Relaxed structures: Fm-3m MgS(100) on I-42m Ag2ZnSnS4(001)

9 cells of MgS(100) on 4 of Ag2ZnSnS4(001), with [01-1] along [100]; the film is strained by −0.8% and −0.8% in the plane and +0.7% along its normal. The learned potential PET-MAD placed the film on the substrate, for up to three pairs of terminations. DFT then relaxed up to 6 Å on each side of the interface, with the rest of the substrate held and the rest of the film rigid, and the same atoms of each slab alone.

The interface (32 Ag, 63 Mg, 127 S, 16 Sn and 16 Zn atoms), relaxed in r2SCAN+rVV10:
254
Lattice="10.9014 0 0 0 10.9014 0 0 0 53.76" pbc="T T F"
Ag 2.716 0.005 6.547
Ag 8.167 0.005 6.547
Ag 2.716 5.455 6.547
Ag 8.167 5.455 6.547
S 1.13 1.625 6.959
S 6.581 1.625 6.959
S 4.308 3.839 6.954
S 9.759 3.839 6.954
S 1.13 7.076 6.959
S 6.581 7.076 6.959
S 4.308 9.29 6.954
S 9.759 9.29 6.954
Zn 2.724 2.728 8.345
Zn 8.174 2.728 8.345
Zn 2.724 8.179 8.345
Zn 8.174 8.179 8.345
Sn 5.448 0.004 8.404
Sn 10.899 0.004 8.404
Sn 5.448 5.455 8.404
Sn 10.899 5.455 8.404
S 4.025 1.396 9.794
S 9.476 1.396 9.794
S 1.422 4.066 9.793
S 6.872 4.066 9.793
S 4.025 6.847 9.794
S 9.476 6.847 9.794
S 1.422 9.516 9.793
S 6.872 9.516 9.793
Ag 2.725 0 11.435
Ag 8.176 0 11.435
Ag 0 2.725 11.435
Ag 5.451 2.725 11.435
Ag 2.725 5.451 11.435
Ag 8.176 5.451 11.435
Ag 0 8.176 11.435
Ag 5.451 8.176 11.435
S 1.328 1.328 13.074
S 6.779 1.328 13.074
S 4.122 4.122 13.074
S 9.573 4.122 13.074
S 1.328 6.779 13.074
S 6.779 6.779 13.074
S 4.122 9.573 13.074
S 9.573 9.573 13.074
Zn 0 0 14.473
Zn 5.451 0 14.473
Sn 2.725 2.725 14.473
Sn 8.176 2.725 14.473
Zn 0 5.451 14.473
Zn 5.451 5.451 14.473
Sn 2.725 8.176 14.473
Sn 8.176 8.176 14.473
S 4.122 1.328 15.872
S 9.573 1.328 15.872
S 1.328 4.122 15.872
S 6.779 4.122 15.872
S 4.122 6.779 15.872
S 9.573 6.779 15.872
S 1.328 9.573 15.872
S 6.779 9.573 15.872
Ag 2.725 0 17.511
Ag 8.176 0 17.511
Ag 0 2.725 17.511
Ag 5.451 2.725 17.511
Ag 2.725 5.451 17.511
Ag 8.176 5.451 17.511
Ag 0 8.176 17.511
Ag 5.451 8.176 17.511
S 1.397 1.397 19.15
S 6.848 1.397 19.15
S 4.054 4.054 19.15
S 9.504 4.054 19.15
S 1.397 6.848 19.15
S 6.848 6.848 19.15
S 4.054 9.504 19.15
S 9.504 9.504 19.15
Sn 0 0 20.549
Sn 5.451 0 20.549
Zn 2.725 2.725 20.549
Zn 8.176 2.725 20.549
Sn 0 5.451 20.549
Sn 5.451 5.451 20.549
Zn 2.725 8.176 20.549
Zn 8.176 8.176 20.549
S 4.054 1.397 21.948
S 9.504 1.397 21.948
S 1.397 4.054 21.948
S 6.848 4.054 21.948
S 4.054 6.848 21.948
S 9.504 6.848 21.948
S 1.397 9.504 21.948
S 6.848 9.504 21.948
Ag 2.725 0 23.587
Ag 8.176 0 23.587
Ag 0 2.725 23.587
Ag 5.451 2.725 23.587
Ag 2.725 5.451 23.587
Ag 8.176 5.451 23.587
Ag 0 8.176 23.587
Ag 5.451 8.176 23.587
S 1.304 1.355 25.174
S 6.787 1.369 25.228
S 4.182 4.156 25.238
S 1.27 6.745 25.237
S 4.148 9.544 25.18
S 9.562 9.53 25.224
S 9.583 4.13 25.308
S 6.767 6.772 25.316
Sn 2.738 2.735 26.546
Sn 2.71 8.164 26.55
Zn 10.889 0.003 26.569
Zn 5.461 10.896 26.579
Sn 8.175 2.721 26.681
Zn 0.009 5.44 26.748
Sn 8.181 8.179 26.685
Zn 5.441 5.457 26.754
S 3.917 1.137 27.923
S 1.532 9.769 27.918
S 9.414 1.114 28.027
S 6.948 9.792 28.035
S 1.566 4.226 28.066
S 3.873 6.666 28.074
S 6.924 4.229 28.164
S 9.438 6.671 28.164
Ag 0.31 2.375 28.994
Ag 5.168 8.493 28.977
Ag 5.408 2.652 29.119
Ag 0.062 8.239 29.121
S 0.956 1.789 31.422
S 4.594 1.805 31.439
S 0.937 9.057 31.435
S 4.575 9.076 31.428
S 8.218 1.806 31.487
Mg 2.755 3.663 31.543
S 0.936 5.432 31.469
S 4.593 5.433 31.465
S 8.215 5.433 31.525
Mg 2.774 7.202 31.535
S 8.214 9.06 31.483
Mg 2.765 10.883 31.468
Mg 10.002 3.644 31.611
Mg 6.455 3.665 31.575
Mg 6.428 7.224 31.609
Mg 9.977 7.199 31.58
Mg 6.448 10.875 31.565
Mg 9.985 10.891 31.571
Mg 0.951 1.797 34.096
Mg 4.591 1.809 34.082
Mg 8.211 1.8 34.066
S 2.763 3.605 34.109
S 6.395 3.615 34.137
S 10.045 3.606 34.138
Mg 0.95 5.438 34.06
Mg 4.581 5.429 34.058
Mg 8.215 5.433 34.091
S 2.767 7.26 34.108
S 6.387 7.26 34.137
S 10.035 7.251 34.139
Mg 0.941 9.056 34.081
Mg 4.578 9.069 34.095
Mg 8.22 9.067 34.066
S 2.764 10.884 34.065
S 6.386 10.882 34.12
S 10.046 10.885 34.121
S 0.948 1.799 36.717
S 4.582 1.799 36.717
S 8.216 1.799 36.717
Mg 2.765 3.616 36.717
Mg 6.399 3.616 36.717
Mg 10.033 3.616 36.717
S 0.948 5.433 36.717
S 4.582 5.433 36.717
S 8.216 5.433 36.717
Mg 2.765 7.25 36.717
Mg 6.399 7.25 36.717
Mg 10.033 7.25 36.717
S 0.948 9.067 36.717
S 4.582 9.067 36.717
S 8.216 9.067 36.717
Mg 2.765 10.884 36.717
Mg 6.399 10.884 36.717
Mg 10.033 10.884 36.717
Mg 0.948 1.799 39.325
Mg 4.582 1.799 39.325
Mg 8.216 1.799 39.325
S 2.765 3.616 39.325
S 6.399 3.616 39.325
S 10.033 3.616 39.325
Mg 0.948 5.433 39.325
Mg 4.582 5.433 39.325
Mg 8.216 5.433 39.325
S 2.765 7.25 39.325
S 6.399 7.25 39.325
S 10.033 7.25 39.325
Mg 0.948 9.067 39.325
Mg 4.582 9.067 39.325
Mg 8.216 9.067 39.325
S 2.765 10.884 39.325
S 6.399 10.884 39.325
S 10.033 10.884 39.325
S 0.948 1.799 41.934
S 4.582 1.799 41.934
S 8.216 1.799 41.934
Mg 2.765 3.616 41.934
Mg 6.399 3.616 41.934
Mg 10.033 3.616 41.934
S 0.948 5.433 41.934
S 4.582 5.433 41.934
S 8.216 5.433 41.934
Mg 2.765 7.25 41.934
Mg 6.399 7.25 41.934
Mg 10.033 7.25 41.934
S 0.948 9.067 41.934
S 4.582 9.067 41.934
S 8.216 9.067 41.934
Mg 2.765 10.884 41.934
Mg 6.399 10.884 41.934
Mg 10.033 10.884 41.934
S 2.764 3.613 44.509
S 6.398 3.613 44.509
S 10.032 3.613 44.509
S 2.764 7.247 44.509
S 6.398 7.247 44.509
S 10.032 7.247 44.509
S 2.764 10.881 44.509
S 6.398 10.881 44.509
S 10.032 10.881 44.509
Mg 0.947 1.798 44.592
Mg 4.581 1.798 44.592
Mg 8.215 1.798 44.592
Mg 0.947 5.432 44.592
Mg 4.581 5.432 44.592
Mg 8.215 5.432 44.592
Mg 0.947 9.066 44.592
Mg 4.581 9.066 44.592
Mg 8.215 9.066 44.592
Mg 2.762 3.615 47.026
Mg 6.396 3.615 47.026
Mg 10.03 3.615 47.026
Mg 2.762 7.248 47.026
Mg 6.396 7.248 47.026
Mg 10.03 7.248 47.026
Mg 2.762 10.882 47.026
Mg 6.396 10.882 47.026
Mg 10.03 10.882 47.026
S 0.947 1.795 47.213
S 4.58 1.795 47.213
S 8.214 1.795 47.213
S 0.947 5.429 47.213
S 4.58 5.429 47.213
S 8.214 5.429 47.213
S 0.947 9.063 47.213
S 4.58 9.063 47.213
S 8.214 9.063 47.213

The strained slab of Fm-3m MgS(100) alone (63 Mg and 63 S atoms), relaxed in r2SCAN+rVV10:
126
Lattice="10.9014 0 0 0 10.9014 0 0 0 28.8" pbc="T T F"
S 0.95 1.801 6.501
S 4.584 1.801 6.501
S 8.217 1.801 6.501
S 0.95 5.435 6.501
S 4.584 5.435 6.501
S 8.217 5.435 6.501
S 0.95 9.069 6.501
S 4.583 9.069 6.501
S 8.217 9.069 6.501
Mg 2.767 3.618 6.691
Mg 6.4 3.618 6.691
Mg 10.034 3.618 6.691
Mg 2.767 7.252 6.691
Mg 6.4 7.252 6.691
Mg 10.034 7.252 6.691
Mg 2.767 10.886 6.691
Mg 6.4 10.886 6.691
Mg 10.034 10.885 6.691
Mg 0.95 1.801 9.138
Mg 4.584 1.801 9.138
Mg 8.218 1.801 9.138
Mg 0.95 5.435 9.138
Mg 4.584 5.435 9.138
Mg 8.218 5.435 9.138
Mg 0.95 9.069 9.138
Mg 4.584 9.069 9.138
Mg 8.218 9.069 9.138
S 2.767 3.618 9.203
S 6.401 3.618 9.203
S 10.035 3.618 9.203
S 2.767 7.252 9.203
S 6.401 7.252 9.203
S 10.035 7.252 9.203
S 2.767 10.886 9.203
S 6.401 10.886 9.203
S 10.035 10.886 9.203
S 0.951 1.803 11.792
S 4.585 1.803 11.792
S 8.218 1.803 11.792
Mg 2.768 3.619 11.792
Mg 6.402 3.619 11.792
Mg 10.035 3.619 11.792
S 0.951 5.436 11.792
S 4.585 5.436 11.792
S 8.218 5.436 11.792
Mg 2.768 7.253 11.792
Mg 6.402 7.253 11.792
Mg 10.035 7.253 11.792
S 0.951 9.07 11.792
S 4.585 9.07 11.792
S 8.218 9.07 11.792
Mg 2.768 10.887 11.792
Mg 6.402 10.887 11.792
Mg 10.035 10.887 11.792
Mg 0.951 1.803 14.4
Mg 4.585 1.803 14.4
Mg 8.218 1.803 14.4
S 2.768 3.619 14.4
S 6.402 3.619 14.4
S 10.035 3.619 14.4
Mg 0.951 5.436 14.4
Mg 4.585 5.436 14.4
Mg 8.218 5.436 14.4
S 2.768 7.253 14.4
S 6.402 7.253 14.4
S 10.035 7.253 14.4
Mg 0.951 9.07 14.4
Mg 4.585 9.07 14.4
Mg 8.218 9.07 14.4
S 2.768 10.887 14.4
S 6.402 10.887 14.4
S 10.035 10.887 14.4
S 0.951 1.803 17.009
S 4.585 1.803 17.009
S 8.218 1.803 17.009
Mg 2.768 3.619 17.009
Mg 6.402 3.619 17.009
Mg 10.035 3.619 17.009
S 0.951 5.436 17.009
S 4.585 5.436 17.009
S 8.218 5.436 17.009
Mg 2.768 7.253 17.009
Mg 6.402 7.253 17.009
Mg 10.035 7.253 17.009
S 0.951 9.07 17.009
S 4.585 9.07 17.009
S 8.218 9.07 17.009
Mg 2.768 10.887 17.009
Mg 6.402 10.887 17.009
Mg 10.035 10.887 17.009
S 2.767 3.617 19.584
S 6.401 3.617 19.584
S 10.035 3.617 19.584
S 2.767 7.25 19.584
S 6.401 7.25 19.584
S 10.035 7.25 19.584
S 2.767 10.884 19.584
S 6.401 10.884 19.584
S 10.035 10.884 19.584
Mg 0.95 1.801 19.667
Mg 4.584 1.801 19.667
Mg 8.218 1.801 19.667
Mg 0.95 5.435 19.667
Mg 4.584 5.435 19.667
Mg 8.218 5.435 19.667
Mg 0.95 9.069 19.667
Mg 4.584 9.069 19.667
Mg 8.218 9.069 19.667
Mg 2.765 3.618 22.101
Mg 6.399 3.618 22.101
Mg 10.032 3.618 22.101
Mg 2.765 7.252 22.101
Mg 6.399 7.252 22.101
Mg 10.032 7.252 22.101
Mg 2.765 10.886 22.101
Mg 6.399 10.886 22.101
Mg 10.032 10.886 22.101
S 0.949 1.799 22.288
S 4.583 1.799 22.288
S 8.217 1.799 22.288
S 0.949 5.432 22.288
S 4.583 5.432 22.288
S 8.217 5.432 22.288
S 0.949 9.066 22.288
S 4.583 9.066 22.288
S 8.217 9.066 22.288
